Relaxed surfaces of C4KSeBi2 (P2/m)

Miller indices refer to the conventional cell with roughly a = 4.9 Å, b = 4.3 Å, c = 16.1 Å, beta = 89.2°. A slab's termination, or an adsorbate's site, needn't be the most stable one. Unless it was free, the lattice is the bulk crystal's, which may come from another functional.

A (001) slab (4 Bi, 8 C, 2 K and 2 Se atoms), relaxed in r2SCAN+rVV10 with the first 2 atoms held:
16
Lattice="4.293 0 0 0 4.9099 0 0 0 28.7058" pbc="T T F"
Bi 0 4.643 14.334
Bi 2.146 2.5 14.793
K 0 3.987 7.869
Se 2.146 1.528 8.21
Bi 2.146 1.552 10.857
Bi 0 4.336 11.392
Se 2.146 2.443 17.414
K 0 4.893 17.971
C 0.715 1.195 20.962
C 3.578 1.195 20.962
C 1.433 2.422 20.96
C 2.86 2.422 20.96
C 0.715 3.648 20.961
C 3.578 3.648 20.961
C 1.431 4.877 20.959
C 2.862 4.877 20.959

A (11-1) slab (16 Bi, 32 C, 8 K and 8 Se atoms), relaxed in r2SCAN+rVV10 with the first 24 atoms held:
64
Lattice="6.522 0 0 -2.2469 16.5592 0 0 0 27.9981" pbc="T T F"
Bi 0.402 6.697 11.986
C 3.241 0.425 12.085
Bi 3.897 7.191 12.082
C 4.639 0.486 12.348
Se 0.428 4.146 12.6
K 3.691 3.638 12.72
C 0.905 0.608 12.876
C 2.3 0.668 13.135
C 5.093 0.791 13.662
C -0.034 0.851 13.921
K 1.454 14.381 14.077
Se -1.804 13.872 14.197
C 2.754 0.973 14.448
C 4.151 1.034 14.711
Bi 1.248 10.828 14.715
Bi 4.744 11.321 14.811
Bi 4.098 7.427 15.134
C 0.416 1.155 15.234
Bi 1.071 7.92 15.23
C 1.813 1.216 15.497
Se 4.124 4.876 15.748
K 0.865 4.367 15.868
C 4.601 1.338 16.024
C 5.996 1.398 16.283
K 1.894 13.67 7.697
Se -1.574 12.513 7.828
C -0.338 16.16 8.293
Bi 1.11 9.526 8.389
Bi 4.643 10.044 8.477
C 0.88 16.257 8.505
Bi 0.799 6.627 8.911
C 3.72 16.192 8.893
Bi 3.795 6.093 9.126
C -1.439 16.313 9.169
Se 3.691 3.535 9.43
K 0.391 2.864 9.471
C 1.479 16.496 9.747
C 2.875 16.5 9.981
C 1.357 0.081 10.503
C 2.76 0.15 10.769
Se 1.353 13.125 10.935
K 4.615 13.712 10.859
C 5.571 0.249 11.302
Bi 1.299 10.549 11.319
C 0.44 0.309 11.563
Bi 4.331 10.095 11.588
C 2.278 1.508 16.809
C 3.669 1.569 17.066
Se 1.499 14.451 17.346
K -1.748 15.077 17.286
C -0.046 1.69 17.596
Bi 1.458 11.879 17.643
C 1.358 1.747 17.865
Bi 4.513 11.376 17.906
Bi 4.345 8.461 18.13
Bi 0.895 8.072 18.307
C 4.11 1.892 18.381
C 5.505 1.937 18.619
Se 0.972 5.59 18.948
C 1.894 2.087 19.19
K 4.26 4.863 19.442
C 3.255 2.217 19.452
C 6.096 2.246 19.848
C 0.797 2.29 20.05

A (112) slab (16 Bi, 32 C, 8 K and 8 Se atoms), relaxed in r2SCAN+rVV10 with the first 24 atoms held:
64
Lattice="6.522 0 0 -0.2916 17.1967 0 0 0 28.6578" pbc="T T F"
Bi 6.053 6.883 11.878
Bi 3.027 7.242 12.23
C 3.73 0.186 12.31
C 5.126 0.094 12.559
C 1.105 17.103 13.067
C 2.5 17.011 13.317
Bi 3.204 9.955 13.396
Bi 0.177 10.314 13.748
K -0.005 2.803 13.843
C 5.288 16.823 13.824
Se 3.253 3.294 14.022
C 0.163 16.73 14.077
Se 0.151 12.783 14.635
C 2.95 16.544 14.58
K 3.41 13.274 14.814
C 4.347 16.451 14.834
Bi 3.227 5.763 14.91
Bi 0.201 6.123 15.261
C 0.613 16.263 15.341
C 2.008 16.171 15.591
C 4.801 15.983 16.099
C 6.196 15.891 16.348
Bi 0.378 8.835 16.428
Bi 3.873 9.195 16.779
K 5.988 4.011 7.861
Se 2.757 5.546 8.022
C 2.408 1.667 8.715
C 3.629 1.57 8.917
Bi 2.779 7.863 9.114
Bi 6.25 8.413 9.221
C 6.471 1.491 9.293
C 1.311 1.329 9.546
C 4.225 1.069 10.083
C 5.618 1.003 10.305
Bi -0.061 10.994 10.619
Bi 3.406 11.494 10.736
C 1.853 0.783 10.8
K 2.896 3.876 10.821
C 3.254 0.669 11.053
Se 6.156 4.428 11.051
C 6.061 0.482 11.557
Se 3.358 13.951 11.568
K 0.079 14.42 11.745
C 0.932 0.39 11.808
C 2.472 15.687 16.85
K 3.325 1.657 16.913
Se 0.047 2.127 17.09
C 3.865 15.595 17.101
Se 3.77 11.649 17.607
C 0.151 15.408 17.605
K 0.509 12.201 17.836
Bi -0.002 4.583 17.922
C 1.552 15.294 17.858
Bi 3.465 5.083 18.039
C 4.309 15.074 18.353
C 5.702 15.008 18.575
C 2.094 14.749 19.112
Bi 3.677 7.665 19.436
C 3.456 14.586 19.365
Bi 0.626 8.214 19.543
C -0.224 14.507 19.741
C 0.997 14.41 19.943
Se 0.648 10.531 20.635
K 3.939 12.066 20.797

A (111) slab (16 Bi, 32 C, 8 K and 8 Se atoms), relaxed in r2SCAN+rVV10 with the first 23 atoms held:
64
Lattice="6.522 0 0 3.4046 16.3605 0 0 0 28.3427" pbc="T T F"
K 6.517 2.945 11.989
C 6.196 16.271 12.025
Se 3.253 3.461 12.074
Bi 3.227 6.052 12.489
C 8.984 16.181 12.559
Bi 6.723 6.47 12.767
C 3.86 16.136 12.825
Bi 6.9 9.352 13.411
C 6.646 16.046 13.354
C 8.043 16.002 13.62
Bi 3.873 9.77 13.69
Se 3.847 12.361 14.104
K 7.106 12.877 14.189
C 4.309 15.911 14.153
C 5.704 15.867 14.415
C 8.497 15.777 14.95
K 3.691 2.407 15.176
C 3.371 15.733 15.212
Se 6.95 2.923 15.261
Bi 6.924 5.513 15.675
C 6.158 15.642 15.745
Bi 3.897 5.932 15.954
C 7.556 15.598 16.012
C 6.593 0.81 7.988
C 1.294 0.765 8.192
K 3.139 3.392 8.522
C 4.133 0.74 8.586
C 5.494 0.612 8.848
Se 6.428 4.227 8.932
C 1.885 0.461 9.423
Bi 6.445 6.687 9.636
Bi 3.401 7.168 9.63
C 3.28 0.419 9.659
C 6.032 0.283 10.176
C 0.913 0.226 10.448
Bi 7.055 10.424 10.525
Bi 3.591 9.947 10.573
Se 6.998 12.981 10.902
K 3.721 13.506 10.948
C 3.722 0.115 10.978
C 5.113 0.064 11.238
C 4.794 16.326 11.771
C 3.835 15.478 16.534
C 5.225 15.427 16.797
Bi 3.957 8.753 16.854
Bi 7.284 9.178 16.916
Se 7.12 11.737 17.31
C 8.035 15.342 17.333
K 3.853 12.332 17.405
C 9.438 15.27 17.598
C 5.674 15.129 18.121
C 7.07 15.126 18.354
K 0.511 1.682 18.469
Se 3.731 2.273 18.47
Bi 3.683 4.829 18.81
Bi 7.088 5.316 18.858
C 3.466 14.947 18.933
C 4.828 14.814 19.206
C 7.667 14.875 19.597
Bi 7.015 8.105 19.785
C 8.885 14.786 19.804
Bi 3.611 8.628 19.957
Se 3.389 11.13 20.458
K 6.465 12.387 20.518

A (110) slab (16 Bi, 32 C, 8 K and 8 Se atoms), relaxed in r2SCAN+rVV10 with the first 20 atoms held:
64
Lattice="6.522 0 0 0.5788 16.1398 0 0 0 28.4318" pbc="T T F"
C 5.58 0.034 12.309
C 0.455 0.042 12.579
C 3.241 0.059 13.115
C 4.639 0.068 13.385
C 0.905 0.085 13.926
C 2.3 0.093 14.191
Bi 0.402 6.23 14.24
Se 0.428 3.608 14.345
K 3.691 3.086 14.364
Bi 3.897 6.695 14.431
Bi 4.074 9.647 14.493
Se 1.022 12.734 14.579
K 4.28 13.257 14.56
C 5.093 0.11 14.733
Bi 1.048 10.112 14.684
C 6.488 0.118 14.999
C 2.754 0.135 15.539
C 4.151 0.144 15.809
C 0.416 0.16 16.345
C 1.813 0.169 16.615
K 3.136 2.732 7.813
Se 6.481 3.645 7.816
Bi 6.586 6.215 7.831
K 3.653 13.485 7.936
Bi 3.551 6.705 7.993
Bi 3.755 9.651 8.006
Se 0.467 12.636 7.988
Bi 0.637 10.082 8.226
C 4.253 0.048 8.384
C 5.462 0.037 8.668
C 1.81 0.05 9.021
C 3.166 0.046 9.326
C 6.079 0.026 9.919
C 0.951 0.029 10.145
C 3.702 0.033 10.69
Bi 0.401 6.649 10.914
C 5.103 0.025 10.963
Se 3.486 3.572 11.031
Bi 3.474 6.18 11.034
K 0.217 2.977 11.055
Bi 4.014 10.07 11.078
Se 3.985 12.673 11.182
K 0.723 13.231 11.227
Bi 0.582 9.587 11.268
C 1.394 0.031 11.505
C 2.784 0.037 11.768
C 4.611 0.159 17.155
Bi 0.592 6.67 17.327
C 6.002 0.163 17.414
Bi 3.651 6.2 17.475
Se 3.712 3.623 17.606
Bi 4.247 10.089 17.561
K 0.466 3.084 17.746
Bi 0.784 9.574 17.712
Se 4.267 12.665 17.771
K 1.014 13.315 17.915
C 2.294 0.17 17.959
C 3.695 0.161 18.236
C 6.451 0.163 18.772
C 1.327 0.165 19.016
C 4.227 0.15 19.604
C 5.587 0.145 19.877
C 1.915 0.154 20.282
C 3.136 0.146 20.493

A (121) slab (24 Bi, 48 C, 12 K and 12 Se atoms), relaxed in r2SCAN+rVV10 with the first 34 atoms held:
96
Lattice="10.7171 0 0 -3.7942 16.2169 0 0 0 26.9748" pbc="T T F"
C 5.51 16.2 11.369
C 1.413 0.017 11.693
K 6.929 13.246 11.834
C 2.824 0.034 11.859
Bi 3.068 6.203 11.9
C 5.645 0.067 12.182
Se 3.1 3.592 12.154
C 7.059 0.084 12.346
Bi 6.678 9.671 12.312
C 9.877 0.117 12.673
Bi 6.463 6.747 12.707
C 0.574 0.134 12.836
Se -0.676 12.826 12.864
Bi -0.644 10.215 13.119
C 3.395 0.167 13.159
K 6.212 3.172 13.185
C 4.805 0.184 13.325
C 7.632 0.218 13.649
C 9.042 0.235 13.816
K 2.43 13.447 13.79
Bi -1.43 6.404 13.856
C 1.146 0.268 14.139
Se 9.318 3.793 14.111
C 2.56 0.285 14.302
Bi 2.18 9.872 14.268
C 5.378 0.318 14.629
Bi 1.964 6.948 14.663
C 6.792 0.335 14.792
Se 5.543 13.028 14.821
C 9.613 0.369 15.115
K 1.713 3.373 15.141
Bi 5.574 10.416 15.075
C 0.306 0.386 15.282
C 3.133 0.419 15.606
K 4.766 13.189 7.762
Bi 1.477 5.832 7.928
C -2.781 15.839 8.047
C 6.708 15.8 7.954
Se 1.338 3.298 8.115
Bi 4.574 9.219 8.298
C 0.253 15.822 8.379
C 1.484 15.814 8.587
C 4.311 15.82 8.745
Se 7.693 12.23 8.813
C 5.681 15.909 8.91
Bi 4.407 6.351 9.007
K 4.382 2.671 9.128
Bi 7.47 9.692 9.281
C -2.086 15.966 9.254
C -0.697 15.97 9.413
K 0.171 13.001 9.72
C 2.166 15.976 9.793
Bi 7.527 5.894 9.946
C 3.563 15.996 9.916
Se 7.454 3.332 10.157
C 6.338 16.076 10.224
Bi 0.377 9.48 10.278
C -2.959 16.094 10.386
Bi 0.16 6.557 10.613
Se 3.396 12.611 10.677
C -0.126 16.118 10.724
C 1.283 16.13 10.891
Bi 3.445 10.015 11.005
K -0.097 2.974 11.063
C 4.11 16.177 11.213
C 4.532 0.442 15.761
K -1.978 13.645 15.912
Bi 5.198 6.605 15.97
C 7.36 0.49 16.083
C 8.769 0.501 16.251
Se 5.247 4.008 16.298
Bi -2.234 10.062 16.362
C 0.885 0.525 16.589
Bi 8.266 7.14 16.697
C 2.304 0.543 16.751
Se 1.188 13.287 16.818
Bi 1.116 10.725 17.029
C 5.079 0.623 17.059
C 6.476 0.643 17.182
K 8.471 3.618 17.255
C 9.34 0.649 17.561
C 0.011 0.654 17.721
Bi 1.173 6.927 17.694
K 4.261 13.949 17.847
Bi 4.236 10.268 17.967
C 2.961 0.71 18.064
C 4.332 0.8 18.23
Se 0.95 4.389 18.162
C 7.158 0.805 18.388
C 8.389 0.797 18.595
Bi 4.069 7.4 18.676
C 0.707 0.78 18.928
Se 7.304 13.321 18.86
C 1.935 0.82 19.021
Bi 7.165 10.788 19.046
K 3.877 3.43 19.213

A (111) slab (16 Bi, 32 C, 8 K and 8 Se atoms), relaxed in r2SCAN+rVV10 with the first 24 atoms held:
64
Lattice="6.522 0 0 3.4046 16.3605 0 0 0 27.7723" pbc="T T F"
Bi 3.227 6.052 11.692
C 8.984 16.181 11.762
Bi 6.723 6.47 11.971
C 3.86 16.136 12.028
Bi 6.9 9.352 12.615
C 6.646 16.046 12.557
C 8.043 16.002 12.823
Bi 3.873 9.77 12.893
Se 3.847 12.361 13.308
K 7.106 12.877 13.393
C 4.309 15.911 13.357
C 5.704 15.867 13.619
C 8.497 15.777 14.153
K 3.691 2.407 14.379
C 3.371 15.733 14.415
Se 6.95 2.923 14.464
Bi 6.924 5.513 14.879
C 6.158 15.642 14.949
Bi 3.897 5.932 15.157
C 7.556 15.598 15.215
C 3.82 15.508 15.744
Bi 4.074 8.813 15.801
C 5.217 15.463 16.01
Bi 7.57 9.232 16.08
K 2.928 3.272 7.808
C 4.252 0.605 7.944
Se 6.286 4.232 8.083
C 5.467 0.55 8.184
C 1.807 0.58 8.571
C 3.164 0.422 8.842
Bi 6.401 6.68 8.821
Bi 3.381 7.182 8.83
C 6.074 0.3 9.415
C 0.948 0.28 9.65
Bi 3.6 9.962 9.732
Bi 7.088 10.434 9.727
Se 7.044 12.991 10.115
K 3.774 13.539 10.111
C 3.699 0.124 10.172
C 5.101 0.069 10.44
C 4.797 16.343 10.977
K 6.612 2.925 11.103
Se 3.34 3.498 11.198
C 6.187 16.289 11.234
C 8.014 15.355 16.538
Se 7.458 11.785 16.575
K 4.185 12.359 16.669
C 9.405 15.301 16.795
C 5.696 15.215 17.332
C 7.098 15.159 17.6
K 0.501 1.745 17.661
Se 3.754 2.293 17.657
Bi 3.71 4.85 18.045
Bi 7.197 5.321 18.041
C 3.327 15.003 18.122
C 4.723 14.984 18.357
Bi 7.416 8.102 18.943
C 7.634 14.862 18.93
Bi 4.396 8.603 18.952
C 8.99 14.703 19.201
C 5.33 14.734 19.588
Se 4.511 11.051 19.689
C 6.545 14.678 19.828
K 7.869 12.011 19.964
